Relaxed structures: Im-3m Li(100) on P-421c Pd4Se(001)

9 cells of Li(100) on 4 of Pd4Se(001), with [010] along [100]; the film is strained by +0.9% and +0.9% in the plane and −1.2% along its normal. The learned potential PET-MAD placed the film on the substrate, for up to three pairs of terminations. DFT then relaxed up to 6 Å on each side of the interface, with the rest of the substrate held and the rest of the film rigid, and the same atoms of each slab alone.

The interface (Li63Pd80Se20), relaxed in r2SCAN+rVV10:
163
Lattice="10.5101 0 0 0 10.5101 0 0 0 38.4" pbc="T T F"
Se 2.626 2.629 7.149
Se 7.881 2.629 7.149
Se 2.626 7.884 7.149
Se 7.881 7.884 7.149
Pd 3.776 0.738 8.17
Pd 9.031 0.738 8.17
Pd 1.49 4.529 8.171
Pd 6.745 4.529 8.171
Pd 3.776 5.993 8.17
Pd 9.031 5.993 8.17
Pd 1.49 9.784 8.171
Pd 6.745 9.784 8.171
Pd 1.197 1.897 9.009
Pd 6.452 1.897 9.009
Pd 4.065 3.366 9.005
Pd 9.32 3.366 9.005
Pd 1.197 7.152 9.009
Pd 6.452 7.152 9.009
Pd 4.065 8.622 9.005
Pd 9.32 8.622 9.005
Se 0 0.002 10.005
Se 5.255 0.002 10.005
Se 0 5.257 10.005
Se 5.255 5.257 10.005
Pd 3.296 1.252 10.888
Pd 8.551 1.252 10.888
Pd 1.959 4.01 10.89
Pd 7.214 4.01 10.89
Pd 3.296 6.507 10.888
Pd 8.551 6.507 10.888
Pd 1.959 9.265 10.89
Pd 7.214 9.265 10.89
Pd 0.676 1.411 11.934
Pd 5.931 1.411 11.934
Pd 4.578 3.844 11.936
Pd 9.834 3.844 11.936
Pd 0.676 6.666 11.934
Pd 5.931 6.666 11.934
Pd 4.578 9.099 11.936
Pd 9.834 9.099 11.936
Se 2.627 2.627 12.816
Se 7.882 2.627 12.816
Se 2.627 7.882 12.816
Se 7.882 7.882 12.816
Pd 3.845 0.674 13.696
Pd 9.1 0.674 13.696
Pd 1.41 4.581 13.696
Pd 6.665 4.581 13.696
Pd 3.845 5.929 13.696
Pd 9.1 5.929 13.696
Pd 1.41 9.836 13.696
Pd 6.665 9.836 13.696
Pd 1.218 1.953 14.774
Pd 6.473 1.953 14.774
Pd 4.037 3.302 14.774
Pd 9.292 3.302 14.774
Pd 1.218 7.208 14.774
Pd 6.473 7.208 14.774
Pd 4.037 8.557 14.774
Pd 9.292 8.557 14.774
Se 0.135 5.185 15.648
Se 5.25 5.238 15.647
Se 5.227 0.035 15.655
Se 10.41 0.132 15.725
Pd 8.608 6.351 16.346
Pd 3.297 6.461 16.418
Pd 7.217 9.305 16.408
Pd 3.278 1.27 16.512
Pd 7.19 4.009 16.474
Pd 1.913 9.343 16.493
Pd 2.009 3.962 16.657
Pd 8.536 1.27 16.996
Pd 9.839 3.763 17.451
Pd 9.802 9.044 17.492
Pd 4.62 9.054 17.547
Pd 4.649 3.673 17.611
Pd 0.596 6.587 17.725
Pd 5.803 1.152 17.834
Pd 5.798 6.478 17.824
Pd 0.726 1.372 17.851
Se 7.993 7.577 18.251
Se 2.663 7.836 18.341
Se 7.34 2.952 18.624
Se 2.585 2.799 18.807
Pd 3.165 5.534 19.046
Pd 6.879 9.531 19.088
Pd 3.394 0.476 19.193
Pd 8.241 5.251 19.208
Pd 1.235 9.37 19.419
Pd 0.703 4.566 19.645
Pd 9.382 10.507 19.776
Pd 9.411 2.61 19.916
Pd 4.493 7.881 20.088
Pd 5.225 2.502 20.204
Pd 9.548 7.719 20.162
Li 7.308 1.133 20.283
Pd 5.553 5.174 20.267
Li 6.946 7.344 20.446
Li 1.427 6.917 20.497
Li 5.184 10.247 20.621
Pd 1.128 1.287 20.76
Li 7.476 3.639 21.164
Pd 2.885 3.715 21.183
Li 9.555 5.491 21.352
Li 3.707 6.092 21.62
Li 3.551 1.404 21.738
Li 0.241 9.508 21.692
Pd 7.743 9.519 21.706
Pd 2.865 9.557 21.656
Li 0.316 3.382 21.903
Li 9.256 1.095 22.185
Li 5.051 3.801 22.45
Li 6.589 5.947 22.426
Li 5.359 8.484 22.541
Li 6.189 1.016 22.763
Li 9.045 7.748 22.785
Li 2.1 7.789 23.189
Li 1.545 1.358 23.295
Li 2.223 4.41 23.442
Li 7.78 3.103 24.246
Li 3.736 9.915 24.199
Li 7.623 9.657 24.309
Li 0.215 6.12 24.502
Li 4.135 2.594 24.648
Li 4.255 6.186 24.598
Li 0.407 9.595 24.587
Li 7.601 6.234 24.866
Li 2.33 0.952 26.264
Li 5.833 0.952 26.264
Li 9.336 0.952 26.264
Li 2.33 4.456 26.264
Li 5.833 4.456 26.264
Li 9.336 4.456 26.264
Li 2.33 7.959 26.264
Li 5.833 7.959 26.264
Li 9.336 7.959 26.264
Li 0.578 2.708 27.928
Li 4.081 2.708 27.928
Li 7.585 2.708 27.928
Li 0.578 6.211 27.928
Li 4.081 6.211 27.928
Li 7.585 6.211 27.928
Li 0.578 9.715 27.928
Li 4.081 9.715 27.928
Li 7.585 9.715 27.928
Li 2.331 0.964 29.575
Li 5.835 0.964 29.575
Li 9.338 0.964 29.575
Li 2.331 4.467 29.575
Li 5.835 4.467 29.575
Li 9.338 4.467 29.575
Li 2.331 7.971 29.575
Li 5.835 7.971 29.575
Li 9.338 7.971 29.575
Li 0.579 2.718 31.4
Li 4.083 2.718 31.4
Li 7.586 2.718 31.4
Li 0.579 6.221 31.4
Li 4.083 6.221 31.4
Li 7.586 6.221 31.4
Li 0.579 9.725 31.4
Li 4.083 9.725 31.4
Li 7.586 9.725 31.4

The strained slab of Im-3m Li(100) alone (Li63), relaxed in r2SCAN+rVV10:
63
Lattice="10.5101 0 0 0 10.5101 0 0 0 24" pbc="T T F"
Li 0.577 2.688 6.711
Li 4.08 2.688 6.711
Li 7.584 2.688 6.711
Li 0.577 6.191 6.711
Li 4.08 6.191 6.711
Li 7.584 6.191 6.711
Li 0.577 9.695 6.711
Li 4.08 9.695 6.711
Li 7.584 9.695 6.711
Li 2.329 0.935 8.587
Li 5.832 0.935 8.587
Li 9.335 0.935 8.587
Li 2.329 4.438 8.587
Li 5.832 4.438 8.587
Li 9.335 4.438 8.587
Li 2.329 7.941 8.587
Li 5.832 7.941 8.587
Li 9.335 7.941 8.587
Li 0.577 2.684 10.344
Li 4.08 2.684 10.344
Li 7.583 2.684 10.344
Li 0.577 6.187 10.344
Li 4.08 6.187 10.344
Li 7.583 6.187 10.344
Li 0.577 9.691 10.344
Li 4.08 9.691 10.344
Li 7.583 9.691 10.344
Li 2.328 0.93 12.002
Li 5.832 0.93 12.002
Li 9.335 0.93 12.002
Li 2.328 4.434 12.002
Li 5.832 4.434 12.002
Li 9.335 4.434 12.002
Li 2.328 7.937 12.002
Li 5.832 7.937 12.002
Li 9.335 7.937 12.002
Li 0.577 2.686 13.666
Li 4.08 2.686 13.666
Li 7.583 2.686 13.666
Li 0.577 6.189 13.666
Li 4.08 6.189 13.666
Li 7.583 6.189 13.666
Li 0.577 9.693 13.666
Li 4.08 9.693 13.666
Li 7.583 9.693 13.666
Li 2.33 0.942 15.313
Li 5.833 0.942 15.313
Li 9.337 0.942 15.313
Li 2.33 4.445 15.313
Li 5.833 4.445 15.313
Li 9.337 4.445 15.313
Li 2.33 7.949 15.313
Li 5.833 7.949 15.313
Li 9.337 7.949 15.313
Li 0.578 2.696 17.138
Li 4.081 2.696 17.138
Li 7.585 2.696 17.138
Li 0.578 6.199 17.138
Li 4.081 6.199 17.138
Li 7.585 6.199 17.138
Li 0.578 9.703 17.138
Li 4.081 9.703 17.138
Li 7.585 9.703 17.138

The interface (Li63Pd80Se20), relaxed in r2SCAN+rVV10:
163
Lattice="10.5101 0 0 0 10.5101 0 0 0 38.4" pbc="T T F"
Pd 1.288 2.043 7.447
Pd 6.543 2.043 7.447
Pd 1.288 7.298 7.447
Pd 6.543 7.298 7.447
Pd 3.991 3.22 7.46
Pd 9.246 3.22 7.46
Pd 3.991 8.475 7.46
Pd 9.246 8.475 7.46
Se 0.007 0.009 7.773
Se 5.262 0.009 7.773
Se 0.007 5.264 7.773
Se 5.262 5.264 7.773
Pd 3.426 1.086 8.96
Pd 8.681 1.086 8.96
Pd 1.832 4.169 8.963
Pd 7.087 4.169 8.963
Pd 3.426 6.341 8.96
Pd 8.681 6.341 8.96
Pd 1.832 9.424 8.963
Pd 7.087 9.424 8.963
Pd 0.707 1.38 10.031
Pd 5.962 1.38 10.031
Pd 4.55 3.876 10.042
Pd 9.805 3.876 10.042
Pd 0.707 6.635 10.031
Pd 5.962 6.635 10.031
Pd 4.55 9.131 10.042
Pd 9.805 9.131 10.042
Se 2.628 2.626 10.832
Se 7.883 2.626 10.832
Se 2.628 7.881 10.832
Se 7.883 7.881 10.832
Pd 3.842 0.697 11.792
Pd 9.097 0.697 11.792
Pd 1.421 4.564 11.793
Pd 6.676 4.564 11.793
Pd 3.842 5.952 11.792
Pd 9.097 5.952 11.792
Pd 1.421 9.819 11.793
Pd 6.676 9.819 11.793
Pd 1.218 1.953 12.832
Pd 6.473 1.953 12.832
Pd 4.037 3.302 12.832
Pd 9.292 3.302 12.832
Pd 1.218 7.208 12.832
Pd 6.473 7.208 12.832
Pd 4.037 8.557 12.832
Pd 9.292 8.557 12.832
Se 0 0 13.712
Se 5.255 0 13.712
Se 0 5.255 13.712
Se 5.255 5.255 13.712
Pd 3.302 1.218 14.592
Pd 8.557 1.218 14.592
Pd 1.953 4.037 14.592
Pd 7.208 4.037 14.592
Pd 3.302 6.473 14.592
Pd 8.557 6.473 14.592
Pd 1.953 9.292 14.592
Pd 7.208 9.292 14.592
Pd 0.734 1.411 15.639
Pd 4.606 3.783 15.645
Pd 5.966 6.691 15.599
Pd 9.864 9.076 15.649
Pd 5.923 1.31 15.705
Pd 9.818 3.873 15.675
Pd 0.673 6.608 15.669
Pd 4.561 9.156 15.72
Se 7.849 2.617 16.505
Se 2.582 7.881 16.55
Se 2.634 2.666 16.588
Se 7.883 7.956 16.56
Pd 3.881 5.96 17.244
Pd 9.166 0.749 17.285
Pd 1.346 4.512 17.481
Pd 6.644 4.521 17.467
Pd 9.062 6.038 17.497
Pd 1.36 9.769 17.519
Pd 3.818 0.804 17.584
Pd 6.628 9.771 17.63
Pd 6.361 7.123 18.34
Pd 6.438 1.889 18.436
Pd 9.229 3.347 18.431
Pd 1.08 7.082 18.442
Pd 1.164 1.836 18.47
Pd 4.056 3.534 18.521
Pd 3.933 8.658 18.472
Pd 9.234 8.826 18.474
Se 5.174 0.033 19.595
Se 10.288 5.25 19.6
Se 5.626 5.107 19.702
Se 0.324 10.357 19.77
Pd 8.512 0.892 19.945
Pd 3.335 6.265 19.873
Pd 1.803 3.901 20.194
Pd 8.119 6.275 20.355
Li 5.271 7.736 20.391
Li 10.121 7.783 20.445
Pd 3.219 1.689 20.548
Pd 2.025 8.59 20.545
Li 10.336 2.483 20.561
Li 5.413 2.589 20.562
Pd 7.391 8.883 20.609
Pd 7.649 3.377 20.708
Li 3.9 4.319 21.449
Li 1.318 6.085 21.373
Li 6.536 0.599 21.614
Li 3.914 9.914 21.56
Li 9.33 9.915 21.802
Li 1.472 0.589 21.991
Li 6.406 5.447 22.007
Li 9.268 4.689 22.115
Li 3.53 7.173 22.199
Li 8.724 1.858 22.496
Li 8.632 7.479 22.631
Li 1.733 3.514 22.664
Li 6.094 8.271 22.893
Li 1.369 8.349 22.959
Li 3.923 1.864 23.302
Li 6.731 3.114 23.626
Li 7.359 10.053 24.24
Li 3.758 5.808 24.402
Li 0.22 6.011 24.39
Li 3.663 9.496 24.389
Li 0.014 2.502 24.53
Li 7.168 6.053 24.615
Li 10.454 9.812 24.565
Li 1.889 0.835 26.057
Li 5.393 0.835 26.057
Li 8.896 0.835 26.057
Li 1.889 4.338 26.057
Li 5.393 4.338 26.057
Li 8.896 4.338 26.057
Li 1.889 7.841 26.057
Li 5.393 7.841 26.057
Li 8.896 7.841 26.057
Li 0.137 2.59 27.722
Li 3.641 2.59 27.722
Li 7.144 2.59 27.722
Li 0.137 6.094 27.722
Li 3.641 6.094 27.722
Li 7.144 6.094 27.722
Li 0.137 9.597 27.722
Li 3.641 9.597 27.722
Li 7.144 9.597 27.722
Li 1.891 0.846 29.369
Li 5.394 0.846 29.369
Li 8.897 0.846 29.369
Li 1.891 4.349 29.369
Li 5.394 4.349 29.369
Li 8.897 4.349 29.369
Li 1.891 7.853 29.369
Li 5.394 7.853 29.369
Li 8.897 7.853 29.369
Li 0.139 2.6 31.194
Li 3.642 2.6 31.194
Li 7.145 2.6 31.194
Li 0.139 6.103 31.194
Li 3.642 6.103 31.194
Li 7.145 6.103 31.194
Li 0.139 9.607 31.194
Li 3.642 9.607 31.194
Li 7.145 9.607 31.194
